Relaxed structures: Fm-3m Li2O(111) on P-3m1 Nd2O3(0001)

4 cells of Li2O(111) on 3 of Nd2O3(0001), with [1-10] along [1-100]; the film is strained by +3.1% and +3.1% in the plane and −1.3% along its normal. The learned potential PET-MAD placed the film on the substrate, for up to three pairs of terminations. DFT then relaxed up to 6 Å on each side of the interface, with the rest of the substrate held and the rest of the film rigid, and the same atoms of each slab alone.

The interface (56 Li, 24 Nd and 64 O atoms), relaxed in r2SCAN+rVV10:
144
Lattice="0 6.6531 0 -5.7618 -3.3266 0 0 0 56" pbc="T T F"
O -3.842 2.216 7.271
O -0.001 2.216 7.271
O -1.921 5.543 7.271
Nd -1.922 1.106 7.953
Nd -3.842 4.432 7.953
Nd -0.001 4.432 7.953
O -5.758 -3.32 9.522
O -3.838 0.006 9.522
O -1.917 3.333 9.522
Nd -1.923 -1.11 11.055
Nd -3.843 2.217 11.055
Nd -0.002 2.217 11.055
O -3.839 -2.217 11.749
O -5.76 1.11 11.749
O -1.919 1.11 11.749
O -1.921 -1.109 13.56
O -3.841 2.218 13.56
O 0 2.218 13.56
Nd -3.841 -2.218 14.202
Nd -1.921 1.109 14.202
Nd 0 4.435 14.202
O -3.841 0 15.68
O 0 0 15.68
O -1.921 3.327 15.68
Nd -1.921 -1.109 17.157
Nd -3.841 2.218 17.157
Nd 0 2.218 17.157
O -3.841 -2.218 17.8
O -1.921 1.109 17.8
O 0 4.435 17.8
O -1.921 -1.109 19.544
O -3.841 2.218 19.544
O 0 2.218 19.544
Nd -3.841 -2.218 20.186
Nd -1.921 1.109 20.186
Nd 0 4.435 20.186
O -3.841 0 21.664
O 0 0 21.664
O -1.921 3.327 21.664
Nd -1.921 -1.109 23.141
Nd -3.841 2.218 23.141
Nd 0 2.218 23.141
O -3.841 -2.218 23.783
O -1.921 1.109 23.783
O 0 4.435 23.783
O -5.754 -1.095 25.529
O -1.937 -1.109 25.53
O -3.832 2.204 25.531
Nd -1.893 1.108 26.176
Nd -3.855 4.413 26.176
Nd -0.013 4.458 26.175
O 0 6.651 27.58
O -3.842 -0.001 27.716
O -1.92 3.327 27.659
Nd -5.737 -1.061 29.166
Nd -1.972 -1.11 29.157
Nd -3.813 2.175 29.153
O -1.844 1.105 29.765
O -3.883 4.369 29.765
O -0.035 4.507 29.765
Li -1.256 1.45 31.706
Li -3.875 3.687 31.699
Li -0.626 4.829 31.702
Li -3.841 -0.007 32.001
O -3.006 1.737 32.381
O -0.013 3.159 32.366
O -5.761 3.318 32.445
O -2.747 5.051 32.379
Li -1.924 3.319 32.975
Li -5.014 -1.703 33.097
Li -1.788 -0.177 33.096
Li -4.716 1.865 33.099
Li -2.845 1.642 34.337
Li -0.006 3.354 34.332
Li -2.908 4.962 34.337
Li -0.002 6.646 34.454
O -4.807 -1.672 35.019
O -1.915 -0.011 35.02
O -4.801 1.662 35.019
O -1.92 3.32 35.001
Li -3.842 -0.007 35.659
Li -0.961 1.681 35.668
Li -3.819 3.309 35.667
Li -0.98 4.968 35.667
Li -4.801 -1.67 36.964
Li -1.92 -0.007 36.964
Li -4.801 1.656 36.964
Li -1.92 3.32 36.964
O -3.841 -0.007 37.614
O -0.96 1.656 37.614
O -3.841 3.32 37.614
O -0.96 4.983 37.614
Li -2.881 1.656 38.265
Li 0 3.32 38.265
Li -2.881 4.983 38.265
Li 0 6.646 38.265
Li -3.841 -0.007 39.566
Li -0.96 1.656 39.566
Li -3.841 3.32 39.566
Li -0.96 4.983 39.566
O -2.881 1.656 40.216
O 0 3.32 40.216
O -2.881 4.983 40.216
O 0 6.646 40.216
Li -4.801 -1.67 40.867
Li -1.92 -0.007 40.867
Li -4.801 1.656 40.867
Li -1.92 3.32 40.867
Li -2.881 1.656 42.168
Li 0 3.32 42.168
Li -2.881 4.983 42.168
Li 0 6.646 42.168
O -4.801 -1.67 42.818
O -1.92 -0.007 42.818
O -4.801 1.656 42.818
O -1.92 3.32 42.818
Li -3.841 -0.007 43.469
Li -0.96 1.656 43.469
Li -3.841 3.32 43.469
Li -0.96 4.983 43.469
Li -4.801 -1.672 44.758
Li -1.92 -0.009 44.758
Li -4.801 1.654 44.758
Li -1.92 3.317 44.758
O -3.836 -0.007 45.398
O -0.955 1.656 45.398
O -3.836 3.319 45.398
O -0.955 4.982 45.398
Li -2.881 1.652 46.041
Li 0 3.316 46.041
Li -2.881 4.979 46.041
Li 0 6.642 46.041
Li -3.838 -0.008 47.335
Li -0.957 1.655 47.335
Li -3.838 3.319 47.335
Li -0.957 4.982 47.335
O -2.88 1.652 47.983
O 0 3.316 47.983
O -2.88 4.979 47.983
O 0 6.642 47.983
Li -4.801 -1.675 48.588
Li -1.92 -0.012 48.588
Li -4.801 1.652 48.588
Li -1.92 3.315 48.588

The strained slab of Fm-3m Li2O(111) alone (56 Li and 28 O atoms), relaxed in r2SCAN+rVV10:
84
Lattice="0 6.6531 0 -5.7618 -3.3266 0 0 0 30.24" pbc="T T F"
Li -3.84 -0.011 6.726
Li -0.959 1.652 6.726
Li -3.84 3.315 6.726
Li -0.959 4.979 6.726
O -5.76 -0.011 7.327
O -2.879 1.652 7.327
O -5.76 3.315 7.327
O -2.879 4.979 7.327
Li -4.8 -1.674 7.98
Li -1.919 -0.011 7.98
Li -4.8 1.652 7.98
Li -1.919 3.315 7.98
Li -5.76 -0.011 9.281
Li -2.879 1.652 9.281
Li -5.76 3.315 9.281
Li -2.879 4.979 9.281
O -4.8 -1.675 9.927
O -1.919 -0.011 9.927
O -4.8 1.652 9.927
O -1.919 3.315 9.927
Li -3.84 -0.011 10.573
Li -0.959 1.652 10.573
Li -3.84 3.315 10.573
Li -0.959 4.979 10.573
Li -4.8 -1.675 11.868
Li -1.919 -0.011 11.868
Li -4.8 1.652 11.868
Li -1.919 3.315 11.868
O -3.84 -0.011 12.518
O -0.959 1.652 12.518
O -3.84 3.315 12.518
O -0.959 4.979 12.518
Li -5.76 -0.011 13.169
Li -2.879 1.652 13.169
Li -5.76 3.315 13.169
Li -2.879 4.979 13.169
Li -3.84 -0.011 14.47
Li -0.959 1.652 14.47
Li -3.84 3.315 14.47
Li -0.959 4.979 14.47
O -5.76 -0.011 15.12
O -2.879 1.652 15.12
O -5.76 3.315 15.12
O -2.879 4.979 15.12
Li -4.8 -1.675 15.771
Li -1.919 -0.011 15.771
Li -4.8 1.652 15.771
Li -1.919 3.315 15.771
Li -5.76 -0.011 17.072
Li -2.879 1.652 17.072
Li -5.76 3.315 17.072
Li -2.879 4.979 17.072
O -4.8 -1.675 17.722
O -1.919 -0.011 17.722
O -4.8 1.652 17.722
O -1.919 3.315 17.722
Li -3.84 -0.011 18.373
Li -0.959 1.652 18.373
Li -3.84 3.315 18.373
Li -0.959 4.979 18.373
Li -4.799 -1.677 19.662
Li -1.918 -0.014 19.662
Li -4.799 1.65 19.662
Li -1.918 3.313 19.662
O -3.834 -0.012 20.302
O -0.954 1.651 20.302
O -3.834 3.315 20.302
O -0.954 4.978 20.302
Li -5.761 -0.015 20.945
Li -2.88 1.648 20.945
Li -5.761 3.311 20.945
Li -2.88 4.974 20.945
Li -3.837 -0.012 22.239
Li -0.956 1.651 22.239
Li -3.837 3.314 22.239
Li -0.956 4.977 22.239
O -5.76 -0.015 22.887
O -2.879 1.648 22.887
O -5.76 3.311 22.887
O -2.879 4.974 22.887
Li -4.8 -1.679 23.492
Li -1.919 -0.016 23.492
Li -4.8 1.647 23.492
Li -1.919 3.31 23.492
